Relaxed structures from a DFT study of P substituting for Al at the coincidence interface of RhAl(110) with O-terminated α-quartz SiO2(0001)

They can include metastable forms and reference structures, such as a clean host or a free molecule. Learned potentials proposed many of the starting structures, and made any amorphous part.

A slab (Al60O72PRh61Si30, net moment 0.1 μB), relaxed in r2SCAN with the first 38 atoms held:
224
Lattice="0 8.4245 0 -14.8926 0 0 0 0 36.87" pbc="T T F"
Si -5.125 2.963 15.341
Si -7.641 7.001 15.289
Si -2.621 7.114 15.312
Si -10.2 2.523 15.372
Si -0.187 2.791 15.373
Si -12.622 6.789 15.406
O -1.437 8.027 15.895
O -3.936 3.695 16.121
O -11.61 2.44 16.175
O -14.025 6.661 16.205
O -8.972 6.839 16.205
O -6.437 7.47 16.239
O -1.427 2.673 16.416
O -6.325 2.757 16.416
O -9.073 2.814 16.507
O -14.063 3.468 16.507
O -3.625 6.866 16.564
O -11.574 7.216 16.624
Al -0.347 7.653 17.193
Al -12.498 3.417 17.413
Al -9.851 7.687 17.483
Al -3.614 3.521 17.828
Al -6.742 3.625 17.899
Al -0.682 3.595 17.859
Al -6.664 7.776 17.946
Al -9.608 3.59 18.023
Al -3.731 7.873 18.018
Rh -2.101 1.332 18.122
Al -12.581 7.77 18.12
Rh -14.122 1.272 18.214
Rh -8.294 1.284 18.189
Rh -11.154 1.368 18.217
Rh -5.258 1.433 18.183
Rh -11.219 5.459 18.215
Rh -14.065 5.607 18.196
Rh -8.239 5.644 18.19
Rh -5.18 5.597 18.221
Rh -2.212 5.625 18.195
O -2.746 1.038 6.498
O -8.438 1.5 6.645
O -6.136 5.409 6.628
O -11.153 5.582 6.606
O -4.099 1.057 6.68
O -13.622 1.514 6.815
O -1.945 4.704 6.778
O -10.154 6.41 7.567
O -5.233 6.355 7.575
O -12.613 2.353 7.749
O -7.536 2.224 7.77
Si -8.526 0.997 8.18
Si -3.429 1.28 8.243
Si -11.075 5.219 8.18
Si -6.109 5.15 8.223
Si -2.045 4.264 8.331
Si -13.467 1.124 8.382
O -2.779 2.787 8.406
O -10.401 3.881 8.716
O -7.962 8.016 8.658
O -12.765 8.184 8.82
O -2.748 8.321 8.807
O -5.371 3.911 8.883
O -9.788 1.352 9.118
O -0.624 3.974 9.095
O -2.642 5.586 9.11
O -4.756 1.388 9.218
O -7.346 5.526 9.182
O -12.265 5.624 9.189
O -14.659 1.446 9.414
Si -10.3 2.715 9.815
Si -7.878 6.906 9.822
Si -2.874 7.042 9.807
Si -12.751 6.986 9.906
Si -5.293 2.707 9.956
Si -0.334 2.789 10.14
O -11.738 2.402 10.496
O -9.327 6.582 10.476
O -14.214 6.782 10.521
O -4.344 6.966 10.496
O -6.757 2.419 10.593
O -1.681 2.394 10.929
O -9.271 3.175 10.968
O -1.808 7.322 11.014
O -6.887 7.452 10.974
O -4.26 3.161 11.121
O -11.75 7.338 11.129
O -14.118 3.273 11.21
Si -5.421 7.315 11.645
Si -12.655 2.884 11.742
Si -7.829 2.985 11.664
Si -10.259 7.104 11.69
Si -0.361 7.159 11.69
Si -2.863 2.931 11.886
O -9.689 0.086 12.223
O -7.355 4.411 12.238
O -5.077 0.289 12.391
O -12.023 4.199 12.415
O -14.748 0.049 12.514
O -2.445 4.347 12.542
O -12.723 1.697 12.84
O -0.383 5.97 12.783
O -5.463 6.132 12.752
O -7.978 1.951 12.9
O -10.267 6.045 12.926
O -3.006 1.811 13.031
Si -8.833 0.704 13.44
Si -6.4 4.995 13.406
Si -13.698 0.651 13.589
Si -4.081 0.746 13.585
Si -11.129 4.848 13.581
Si -1.36 4.96 13.559
O -5.506 3.806 14.016
O -0.426 3.776 14.144
O -3.324 7.839 14.069
O -7.842 8.046 14.074
O -10.203 3.737 14.289
O -12.768 7.931 14.273
O -9.878 1.15 14.602
O -7.311 5.573 14.606
O -12.121 5.423 14.739
O -14.468 1.421 14.796
O -4.812 1.446 14.835
O -2.077 5.683 14.8
Al -0.718 1.443 20.143
Al -6.706 1.46 20.132
Al -3.685 1.471 20.081
Rh -2.199 3.542 20.121
Rh -14.128 3.569 20.137
Al -6.683 5.682 20.122
Al -3.69 5.668 20.149
Al -0.728 5.674 20.114
Al -12.639 1.463 20.166
Al -9.661 1.45 20.169
Rh -11.143 3.546 20.184
Rh -8.149 3.575 20.155
Rh -5.184 3.57 20.157
Al -12.633 5.651 20.189
Al -9.666 5.678 20.159
Rh -14.136 7.743 20.191
Rh -11.12 7.768 20.183
Rh -8.162 7.779 20.181
Rh -5.185 7.797 20.16
Rh -2.22 7.8 20.173
Al -12.637 3.562 22.226
Al -9.661 3.569 22.223
Al -6.661 3.573 22.224
Al -3.695 3.566 22.209
Al -0.712 3.565 22.2
Al -12.634 7.777 22.218
Al -9.637 7.782 22.241
Al -6.686 7.789 22.217
Al -3.688 7.792 22.214
Al -0.728 7.779 22.229
Rh -14.123 1.458 22.259
Rh -11.146 1.461 22.286
Rh -8.165 1.482 22.27
Rh -5.181 1.467 22.255
Rh -2.21 1.481 22.267
Rh -14.131 5.671 22.275
Rh -11.14 5.677 22.275
Rh -8.159 5.673 22.269
Rh -5.186 5.691 22.258
Rh -2.207 5.667 22.253
Rh -14.121 3.57 24.341
Rh -8.168 3.578 24.345
Rh -5.186 3.581 24.338
Rh -2.204 3.58 24.349
Al -3.7 5.678 24.345
Rh -14.122 7.79 24.336
Rh -11.137 7.789 24.344
Rh -8.161 7.797 24.348
Rh -5.192 7.793 24.344
Rh -2.213 7.788 24.343
Al -12.644 1.469 24.376
Al -9.657 1.474 24.367
Al -6.669 1.476 24.352
Al -3.688 1.478 24.37
Al -0.717 1.469 24.356
Rh -11.143 3.579 24.351
Al -12.63 5.68 24.351
Al -9.647 5.682 24.361
Al -6.68 5.684 24.353
Al -0.719 5.679 24.359
Rh -14.132 1.444 26.446
Rh -11.144 1.476 26.43
Rh -8.166 1.473 26.421
Rh -5.191 1.506 26.428
Rh -14.101 5.703 26.397
Rh -11.136 5.683 26.418
Rh -8.166 5.689 26.419
Rh -5.199 5.657 26.418
Rh -2.222 5.681 26.415
Al -12.6 7.793 26.447
Al -3.733 7.796 26.441
Rh -2.185 1.469 26.451
Al -12.632 3.577 26.474
Al -9.652 3.58 26.489
Al -6.708 3.581 26.468
Al -3.699 3.575 26.482
Al -0.69 3.569 26.472
Al -9.657 7.792 26.482
Al -6.68 7.793 26.479
Al -0.714 7.789 26.463
Rh -11.146 3.569 28.476
Rh -8.161 3.581 28.485
Rh -5.208 3.569 28.548
Rh -14.096 3.685 28.46
Rh -2.232 3.659 28.531
Rh -14.141 7.699 28.504
Rh -2.169 7.722 28.505
Rh -11.159 7.806 28.473
Rh -8.171 7.795 28.474
Rh -5.195 7.806 28.454
Al -3.627 1.402 28.555
Al -12.725 1.481 28.643
Al -9.658 1.476 28.637
Al -0.705 5.644 28.585
Al -9.661 5.687 28.63
Al -3.737 5.759 28.566
Al -6.697 1.465 28.654
Al -12.587 5.689 28.651
Al -6.686 5.701 28.654
Rh -0.651 1.576 28.879
P -0.698 8.265 30.172
Al -3.711 3.583 30.372

A slab (Al60O72PRh61Si30, net moment 0.1 μB), relaxed in r2SCAN with the first 38 atoms held:
224
Lattice="0 8.4245 0 -14.8926 0 0 0 0 36.87" pbc="T T F"
Si -5.125 2.963 15.341
Si -7.641 7.001 15.289
Si -2.621 7.114 15.312
Si -10.2 2.523 15.372
Si -0.187 2.791 15.373
Si -12.622 6.789 15.406
O -1.437 8.027 15.895
O -3.936 3.695 16.121
O -11.61 2.44 16.175
O -14.025 6.661 16.205
O -8.972 6.839 16.205
O -6.437 7.47 16.239
O -1.427 2.673 16.416
O -6.325 2.757 16.416
O -9.073 2.814 16.507
O -14.063 3.468 16.507
O -3.625 6.866 16.564
O -11.574 7.216 16.624
Al -0.347 7.653 17.193
Al -12.498 3.417 17.413
Al -9.851 7.687 17.483
Al -3.614 3.521 17.828
Al -6.742 3.625 17.899
Al -0.682 3.595 17.859
Al -6.664 7.776 17.946
Al -9.608 3.59 18.023
Al -3.731 7.873 18.018
Rh -2.101 1.332 18.122
Al -12.581 7.77 18.12
Rh -14.122 1.272 18.214
Rh -8.294 1.284 18.189
Rh -11.154 1.368 18.217
Rh -5.258 1.433 18.183
Rh -11.219 5.459 18.215
Rh -14.065 5.607 18.196
Rh -8.239 5.644 18.19
Rh -5.18 5.597 18.221
Rh -2.212 5.625 18.195
O -2.748 1.035 6.499
O -8.439 1.5 6.645
O -6.136 5.408 6.628
O -11.153 5.582 6.606
O -4.101 1.057 6.681
O -13.623 1.513 6.815
O -1.944 4.703 6.778
O -10.153 6.41 7.567
O -5.233 6.353 7.575
O -12.614 2.353 7.749
O -7.538 2.225 7.77
Si -8.527 0.997 8.18
Si -3.429 1.28 8.244
Si -6.109 5.149 8.224
Si -11.075 5.219 8.18
Si -2.045 4.264 8.331
Si -13.467 1.124 8.382
O -2.779 2.787 8.406
O -10.401 3.881 8.716
O -7.963 8.016 8.658
O -12.765 8.185 8.82
O -2.747 8.322 8.808
O -5.371 3.91 8.884
O -9.788 1.351 9.119
O -0.624 3.974 9.095
O -2.642 5.586 9.11
O -4.755 1.388 9.219
O -7.346 5.526 9.182
O -12.265 5.624 9.189
O -14.658 1.446 9.414
Si -10.301 2.715 9.815
Si -7.878 6.906 9.822
Si -2.874 7.042 9.807
Si -12.751 6.986 9.907
Si -5.294 2.706 9.957
Si -0.334 2.789 10.14
O -11.739 2.402 10.496
O -9.327 6.581 10.476
O -14.214 6.782 10.521
O -4.344 6.966 10.496
O -6.757 2.419 10.594
O -1.681 2.394 10.929
O -9.271 3.175 10.969
O -1.808 7.322 11.014
O -6.887 7.452 10.974
O -4.261 3.161 11.122
O -11.75 7.338 11.13
O -14.118 3.273 11.21
Si -5.421 7.315 11.644
Si -12.656 2.884 11.743
Si -7.829 2.985 11.664
Si -10.259 7.104 11.69
Si -0.361 7.159 11.69
Si -2.863 2.931 11.886
O -9.689 0.086 12.223
O -7.355 4.411 12.237
O -5.077 0.289 12.392
O -12.023 4.199 12.415
O -14.749 0.049 12.515
O -2.446 4.347 12.542
O -12.724 1.697 12.84
O -0.383 5.97 12.782
O -5.463 6.132 12.751
O -7.978 1.952 12.9
O -10.267 6.045 12.926
O -3.006 1.811 13.031
Si -8.834 0.704 13.44
Si -6.4 4.995 13.406
Si -13.699 0.651 13.589
Si -4.081 0.746 13.585
Si -11.129 4.848 13.581
Si -1.36 4.96 13.559
O -5.506 3.806 14.016
O -0.426 3.776 14.144
O -3.325 7.839 14.069
O -7.843 8.046 14.074
O -10.204 3.737 14.289
O -12.768 7.931 14.273
O -9.878 1.15 14.602
O -7.311 5.573 14.606
O -12.121 5.423 14.739
O -14.468 1.421 14.797
O -4.811 1.446 14.835
O -2.077 5.683 14.8
Al -0.72 1.444 20.145
Al -6.702 1.46 20.13
Al -3.683 1.471 20.082
Rh -2.199 3.543 20.125
Rh -14.131 3.568 20.137
Al -6.68 5.681 20.122
Al -0.73 5.674 20.116
Al -9.66 1.45 20.164
Al -12.643 1.463 20.166
Rh -11.145 3.546 20.182
Rh -8.147 3.574 20.152
Rh -5.18 3.57 20.158
Al -12.637 5.65 20.189
Al -9.666 5.676 20.158
Al -3.688 5.668 20.152
Rh -14.14 7.744 20.192
Rh -11.12 7.767 20.179
Rh -8.16 7.779 20.178
Rh -5.182 7.797 20.16
Rh -2.22 7.801 20.178
Al -12.645 3.563 22.227
Al -9.66 3.57 22.216
Al -6.655 3.573 22.222
Al -3.69 3.568 22.219
Al -0.715 3.567 22.209
Al -12.64 7.775 22.216
Al -9.639 7.778 22.233
Al -6.679 7.787 22.214
Al -3.684 7.791 22.222
Al -0.731 7.777 22.239
Rh -14.131 1.459 22.261
Rh -11.144 1.46 22.273
Rh -8.162 1.481 22.259
Rh -5.175 1.468 22.254
Rh -2.209 1.483 22.278
Rh -14.136 5.671 22.275
Rh -11.144 5.676 22.27
Rh -8.155 5.672 22.262
Rh -5.181 5.689 22.259
Rh -2.206 5.667 22.263
Al -12.628 1.468 24.342
Al -9.655 1.473 24.348
Al -6.672 1.474 24.335
Rh -14.131 3.574 24.348
Rh -11.142 3.581 24.337
Rh -8.163 3.578 24.334
Rh -5.181 3.579 24.344
Al -9.647 5.68 24.345
Rh -14.125 7.786 24.336
Rh -11.137 7.784 24.332
Rh -8.162 7.794 24.332
Rh -5.188 7.793 24.338
Al -3.68 1.475 24.383
Al -0.729 1.469 24.376
Rh -2.205 3.589 24.377
Al -12.642 5.68 24.353
Al -6.673 5.682 24.351
Al -3.695 5.681 24.362
Al -0.721 5.681 24.382
Rh -2.211 7.782 24.36
Rh -14.084 1.446 26.387
Rh -11.134 1.472 26.402
Rh -8.169 1.473 26.398
Rh -5.212 1.475 26.406
Rh -14.112 5.702 26.412
Rh -11.131 5.684 26.403
Rh -8.17 5.686 26.402
Rh -5.194 5.682 26.412
Al -12.601 7.783 26.444
Rh -2.195 1.458 26.476
Al -12.629 3.584 26.455
Al -9.654 3.577 26.463
Al -6.692 3.583 26.465
Al -3.701 3.573 26.51
Al -0.722 3.553 26.547
Rh -2.219 5.695 26.464
Al -9.654 7.791 26.46
Al -6.694 7.786 26.462
Al -3.729 7.794 26.476
Al -0.724 7.811 26.523
Rh -11.139 3.568 28.454
Rh -8.186 3.577 28.46
Rh -5.249 3.599 28.47
Rh -14.05 3.725 28.462
Rh -14.077 7.677 28.492
Rh -11.126 7.804 28.46
Rh -8.188 7.791 28.457
Rh -5.252 7.759 28.463
Al -12.663 1.468 28.613
Al -9.656 1.479 28.621
Al -6.734 1.469 28.623
Al -3.881 1.451 28.571
Rh -2.271 3.58 28.575
Al -12.533 5.696 28.65
Al -9.657 5.68 28.63
Al -6.725 5.682 28.634
Al -3.732 5.682 28.648
Al -0.76 5.663 28.607
Rh -2.271 7.802 28.552
Rh -0.443 1.567 28.789
P -2.154 1.757 30.208
Al -0.645 8.151 30.345

A slab (Al60O72PRh61Si30, net moment 0.1 μB), relaxed in r2SCAN with the first 38 atoms held:
224
Lattice="0 8.4245 0 -14.8926 0 0 0 0 36.87" pbc="T T F"
Si -5.125 2.963 15.341
Si -7.641 7.001 15.289
Si -2.621 7.114 15.312
Si -10.2 2.523 15.372
Si -0.187 2.791 15.373
Si -12.622 6.789 15.406
O -1.437 8.027 15.895
O -3.936 3.695 16.121
O -11.61 2.44 16.175
O -14.025 6.661 16.205
O -8.972 6.839 16.205
O -6.437 7.47 16.239
O -1.427 2.673 16.416
O -6.325 2.757 16.416
O -9.073 2.814 16.507
O -14.063 3.468 16.507
O -3.625 6.866 16.564
O -11.574 7.216 16.624
Al -0.347 7.653 17.193
Al -12.498 3.417 17.413
Al -9.851 7.687 17.483
Al -3.614 3.521 17.828
Al -6.742 3.625 17.899
Al -0.682 3.595 17.859
Al -6.664 7.776 17.946
Al -9.608 3.59 18.023
Al -3.731 7.873 18.018
Rh -2.101 1.332 18.122
Al -12.581 7.77 18.12
Rh -14.122 1.272 18.214
Rh -8.294 1.284 18.189
Rh -11.154 1.368 18.217
Rh -5.258 1.433 18.183
Rh -11.219 5.459 18.215
Rh -14.065 5.607 18.196
Rh -8.239 5.644 18.19
Rh -5.18 5.597 18.221
Rh -2.212 5.625 18.195
O -2.749 1.035 6.499
O -8.439 1.499 6.645
O -6.135 5.409 6.628
O -11.153 5.582 6.606
O -4.102 1.056 6.682
O -13.623 1.513 6.815
O -1.945 4.703 6.779
O -10.154 6.41 7.567
O -5.233 6.354 7.576
O -12.614 2.353 7.749
O -7.537 2.224 7.77
Si -8.527 0.997 8.18
Si -3.429 1.279 8.245
Si -6.109 5.15 8.224
Si -11.075 5.219 8.18
Si -2.045 4.264 8.332
Si -13.467 1.123 8.382
O -2.779 2.786 8.406
O -10.401 3.881 8.716
O -7.963 8.016 8.658
O -12.765 8.184 8.82
O -2.747 8.321 8.808
O -5.371 3.909 8.883
O -9.788 1.351 9.119
O -0.624 3.973 9.095
O -2.641 5.585 9.11
O -4.756 1.387 9.22
O -7.346 5.526 9.182
O -12.265 5.624 9.19
O -14.658 1.446 9.415
Si -10.3 2.715 9.815
Si -7.878 6.906 9.822
Si -2.874 7.041 9.807
Si -12.751 6.986 9.907
Si -5.294 2.706 9.957
Si -0.334 2.789 10.14
O -11.738 2.402 10.496
O -9.327 6.581 10.476
O -14.213 6.782 10.521
O -4.344 6.966 10.496
O -6.757 2.419 10.594
O -1.681 2.394 10.93
O -9.271 3.175 10.969
O -1.808 7.322 11.014
O -6.887 7.451 10.974
O -4.26 3.161 11.122
O -11.749 7.338 11.13
O -14.118 3.273 11.21
Si -5.421 7.315 11.645
Si -12.656 2.884 11.743
Si -7.829 2.985 11.664
Si -10.259 7.104 11.69
Si -0.36 7.159 11.69
Si -2.863 2.931 11.886
O -9.689 0.086 12.223
O -7.355 4.411 12.238
O -5.077 0.289 12.391
O -12.022 4.199 12.415
O -14.748 0.049 12.514
O -2.445 4.347 12.542
O -12.723 1.697 12.84
O -0.383 5.97 12.783
O -5.463 6.132 12.752
O -7.978 1.952 12.901
O -10.267 6.045 12.926
O -3.006 1.811 13.031
Si -8.834 0.705 13.44
Si -6.4 4.995 13.406
Si -13.698 0.651 13.589
Si -4.081 0.746 13.585
Si -11.129 4.848 13.581
Si -1.36 4.96 13.559
O -5.506 3.806 14.016
O -0.426 3.776 14.144
O -3.324 7.839 14.069
O -7.843 8.046 14.074
O -10.203 3.737 14.289
O -12.767 7.931 14.273
O -9.878 1.15 14.602
O -7.311 5.573 14.606
O -12.121 5.423 14.739
O -14.468 1.421 14.796
O -4.812 1.446 14.835
O -2.077 5.683 14.8
Al -0.718 1.442 20.142
Al -6.706 1.459 20.132
Al -3.685 1.47 20.081
Rh -2.199 3.541 20.117
Rh -14.126 3.568 20.133
Al -6.683 5.681 20.123
Al -3.691 5.667 20.149
Al -0.728 5.674 20.113
Al -9.66 1.449 20.17
Al -12.638 1.462 20.166
Rh -11.141 3.545 20.186
Rh -8.149 3.574 20.157
Rh -5.185 3.569 20.156
Al -12.632 5.651 20.189
Al -9.666 5.677 20.16
Rh -14.136 7.744 20.189
Rh -11.119 7.767 20.185
Rh -8.163 7.779 20.182
Rh -5.186 7.796 20.161
Rh -2.221 7.8 20.172
Al -12.637 3.562 22.225
Al -9.662 3.567 22.225
Al -6.66 3.571 22.225
Al -3.694 3.565 22.204
Al -0.712 3.566 22.195
Rh -2.207 5.667 22.25
Al -12.635 7.776 22.219
Al -9.637 7.78 22.246
Al -6.684 7.787 22.22
Al -3.688 7.791 22.215
Al -0.728 7.778 22.229
Rh -14.123 1.458 22.255
Rh -11.145 1.46 22.287
Rh -8.165 1.48 22.271
Rh -5.181 1.466 22.255
Rh -2.21 1.481 22.264
Rh -14.13 5.672 22.269
Rh -11.139 5.676 22.278
Rh -8.159 5.672 22.27
Rh -5.186 5.689 22.259
Rh -14.121 3.576 24.331
Rh -8.168 3.574 24.344
Rh -5.182 3.578 24.334
Rh -2.208 3.582 24.337
Rh -14.123 7.787 24.333
Rh -5.188 7.79 24.347
Rh -2.214 7.786 24.34
Al -12.641 1.468 24.372
Al -9.659 1.471 24.372
Al -6.664 1.472 24.357
Al -3.691 1.474 24.371
Al -0.721 1.469 24.351
Rh -11.143 3.578 24.355
Al -12.635 5.68 24.354
Al -9.647 5.679 24.364
Al -6.678 5.682 24.354
Al -3.696 5.68 24.35
Al -0.72 5.681 24.358
Rh -11.139 7.785 24.351
Rh -8.159 7.795 24.351
Rh -14.131 1.453 26.417
Rh -11.144 1.472 26.435
Rh -8.165 1.468 26.421
Rh -5.189 1.508 26.44
Rh -2.192 1.486 26.442
Rh -5.198 5.649 26.419
Rh -14.106 5.698 26.399
Rh -11.138 5.678 26.423
Rh -8.165 5.685 26.42
Rh -2.212 5.668 26.416
Al -12.639 3.574 26.478
Al -9.652 3.575 26.491
Al -6.703 3.577 26.451
Al -3.693 3.576 26.478
Al -0.69 3.565 26.456
Al -12.613 7.792 26.461
Al -9.657 7.787 26.485
Al -6.673 7.79 26.479
Al -3.721 7.794 26.456
Al -0.718 7.806 26.474
Rh -11.149 3.556 28.48
Rh -8.131 3.573 28.474
Rh -14.131 3.667 28.453
Rh -2.257 3.65 28.55
Rh -14.107 7.688 28.474
Rh -2.212 7.688 28.473
Rh -11.147 7.796 28.478
Rh -8.165 7.787 28.475
Rh -5.203 7.794 28.457
Al -3.581 1.379 28.635
Al -12.772 1.474 28.638
Al -9.646 1.468 28.622
Rh -5.164 3.563 28.57
Al -12.599 5.665 28.643
Al -9.659 5.676 28.621
Al -6.674 5.691 28.65
Al -3.747 5.739 28.631
Al -0.709 5.659 28.6
Al -6.684 1.454 28.652
Rh -0.659 1.502 28.832
P -3.68 3.457 30.286
Al -0.73 8.14 30.339

A slab (Al60O72PRh61Si30, net moment 0.1 μB), relaxed in r2SCAN with the first 38 atoms held:
224
Lattice="0 8.4245 0 -14.8926 0 0 0 0 36.87" pbc="T T F"
Si -5.125 2.963 15.341
Si -7.641 7.001 15.289
Si -2.621 7.114 15.312
Si -10.2 2.523 15.372
Si -0.187 2.791 15.373
Si -12.622 6.789 15.406
O -1.437 8.027 15.895
O -3.936 3.695 16.121
O -11.61 2.44 16.175
O -14.025 6.661 16.205
O -8.972 6.839 16.205
O -6.437 7.47 16.239
O -1.427 2.673 16.416
O -6.325 2.757 16.416
O -9.073 2.814 16.507
O -14.063 3.468 16.507
O -3.625 6.866 16.564
O -11.574 7.216 16.624
Al -0.347 7.653 17.193
Al -12.498 3.417 17.413
Al -9.851 7.687 17.483
Al -3.614 3.521 17.828
Al -6.742 3.625 17.899
Al -0.682 3.595 17.859
Al -6.664 7.776 17.946
Al -9.608 3.59 18.023
Al -3.731 7.873 18.018
Rh -2.101 1.332 18.122
Al -12.581 7.77 18.12
Rh -14.122 1.272 18.214
Rh -8.294 1.284 18.189
Rh -11.154 1.368 18.217
Rh -5.258 1.433 18.183
Rh -11.219 5.459 18.215
Rh -14.065 5.607 18.196
Rh -8.239 5.644 18.19
Rh -5.18 5.597 18.221
Rh -2.212 5.625 18.195
O -2.744 1.038 6.498
O -8.441 1.499 6.644
O -6.136 5.408 6.627
O -11.154 5.581 6.606
O -4.097 1.054 6.681
O -13.624 1.513 6.815
O -1.945 4.702 6.779
O -10.154 6.409 7.566
O -5.233 6.354 7.574
O -12.614 2.353 7.749
O -7.539 2.224 7.768
Si -8.527 0.997 8.18
Si -3.428 1.279 8.245
Si -6.109 5.15 8.223
Si -11.076 5.219 8.18
Si -2.045 4.264 8.332
Si -13.467 1.123 8.382
O -2.779 2.786 8.407
O -10.401 3.881 8.715
O -7.963 8.016 8.657
O -12.765 8.184 8.82
O -2.746 8.322 8.809
O -5.371 3.91 8.883
O -9.788 1.351 9.119
O -0.624 3.973 9.095
O -2.641 5.586 9.11
O -4.757 1.388 9.217
O -7.346 5.526 9.182
O -12.265 5.624 9.189
O -14.658 1.445 9.415
Si -10.3 2.715 9.815
Si -7.878 6.906 9.822
Si -2.874 7.041 9.808
Si -12.751 6.986 9.907
Si -5.294 2.707 9.955
Si -0.333 2.789 10.14
O -11.738 2.402 10.497
O -9.327 6.581 10.476
O -14.213 6.782 10.521
O -4.344 6.966 10.496
O -6.757 2.419 10.593
O -1.68 2.393 10.93
O -9.271 3.176 10.968
O -1.808 7.322 11.014
O -6.887 7.452 10.974
O -4.26 3.16 11.12
O -11.749 7.338 11.129
O -14.117 3.273 11.21
Si -5.421 7.315 11.644
Si -12.655 2.884 11.743
Si -7.829 2.985 11.664
Si -10.259 7.104 11.69
Si -0.36 7.159 11.691
Si -2.863 2.931 11.886
O -9.689 0.086 12.223
O -7.354 4.411 12.237
O -5.077 0.289 12.391
O -12.023 4.199 12.416
O -14.748 0.049 12.515
O -2.446 4.347 12.541
O -12.723 1.697 12.84
O -0.383 5.97 12.783
O -5.463 6.132 12.751
O -7.978 1.951 12.9
O -10.267 6.045 12.926
O -3.006 1.811 13.031
Si -8.833 0.704 13.44
Si -6.4 4.995 13.406
Si -13.698 0.651 13.589
Si -4.081 0.746 13.585
Si -11.129 4.848 13.581
Si -1.36 4.96 13.558
O -5.506 3.806 14.016
O -0.427 3.775 14.144
O -3.324 7.84 14.069
O -7.843 8.046 14.074
O -10.203 3.737 14.289
O -12.767 7.931 14.273
O -9.878 1.15 14.602
O -7.311 5.573 14.606
O -12.12 5.423 14.739
O -14.468 1.421 14.796
O -4.812 1.446 14.836
O -2.077 5.683 14.799
Al -0.719 1.443 20.143
Al -6.705 1.459 20.131
Al -3.685 1.471 20.081
Rh -2.2 3.542 20.119
Rh -14.129 3.568 20.135
Al -6.681 5.681 20.122
Al -3.692 5.668 20.149
Al -0.728 5.674 20.113
Al -9.66 1.449 20.169
Al -12.639 1.462 20.165
Rh -11.143 3.545 20.184
Rh -8.148 3.574 20.156
Rh -5.183 3.569 20.159
Al -12.634 5.65 20.188
Al -9.666 5.677 20.158
Rh -14.137 7.744 20.19
Rh -11.119 7.767 20.183
Rh -8.161 7.779 20.182
Rh -5.185 7.797 20.162
Rh -2.221 7.801 20.173
Al -12.642 3.561 22.223
Al -9.662 3.566 22.219
Al -6.657 3.572 22.223
Al -3.694 3.566 22.212
Al -0.713 3.566 22.2
Rh -2.208 5.667 22.249
Al -12.638 7.776 22.215
Al -9.638 7.781 22.238
Al -6.681 7.788 22.218
Al -3.688 7.791 22.217
Al -0.729 7.777 22.232
Rh -14.124 1.458 22.26
Rh -11.148 1.46 22.285
Rh -8.163 1.481 22.269
Rh -5.181 1.465 22.259
Rh -2.211 1.481 22.266
Rh -14.13 5.672 22.272
Rh -11.141 5.676 22.275
Rh -8.158 5.672 22.268
Rh -5.187 5.691 22.263
Rh -14.12 3.576 24.341
Rh -11.148 3.575 24.347
Rh -8.165 3.574 24.338
Rh -5.188 3.581 24.346
Rh -2.205 3.582 24.346
Al -3.695 5.678 24.345
Rh -14.12 7.785 24.34
Rh -11.143 7.787 24.342
Rh -8.158 7.797 24.343
Rh -2.213 7.786 24.342
Al -12.643 1.468 24.377
Al -9.66 1.471 24.362
Al -6.665 1.473 24.36
Al -3.692 1.476 24.371
Al -0.716 1.469 24.351
Al -12.631 5.678 24.356
Al -9.647 5.679 24.351
Al -6.684 5.682 24.358
Al -0.721 5.68 24.355
Rh -5.191 7.79 24.357
Rh -14.126 1.453 26.429
Rh -8.166 1.469 26.436
Rh -5.195 1.503 26.445
Rh -2.185 1.476 26.427
Al -9.653 3.551 26.429
Rh -14.106 5.694 26.402
Rh -11.111 5.678 26.428
Rh -8.192 5.684 26.43
Rh -5.199 5.655 26.421
Rh -2.216 5.674 26.415
Al -9.655 7.812 26.427
Rh -11.148 1.472 26.453
Al -12.628 3.577 26.491
Al -6.718 3.581 26.479
Al -3.697 3.571 26.484
Al -0.689 3.56 26.474
Al -12.6 7.788 26.469
Al -6.691 7.786 26.493
Al -3.724 7.797 26.457
Al -0.71 7.804 26.475
Rh -11.064 3.637 28.462
Rh -8.24 3.648 28.467
Rh -14.109 3.662 28.47
Rh -2.223 3.66 28.525
Rh -14.086 7.695 28.48
Rh -11.063 7.715 28.457
Rh -8.244 7.712 28.465
Rh -2.208 7.698 28.469
Rh -5.219 7.807 28.47
Al -3.576 1.4 28.556
Al -12.71 1.474 28.627
Rh -5.221 3.553 28.559
Al -12.629 5.666 28.621
P -9.673 5.678 28.609
Al -6.65 5.692 28.633
Al -3.736 5.741 28.561
Al -0.702 5.667 28.603
Al -9.664 1.466 28.659
Al -6.76 1.459 28.651
Rh -0.673 1.497 28.846
Al -0.711 8.132 30.347
Al -3.694 3.568 30.371
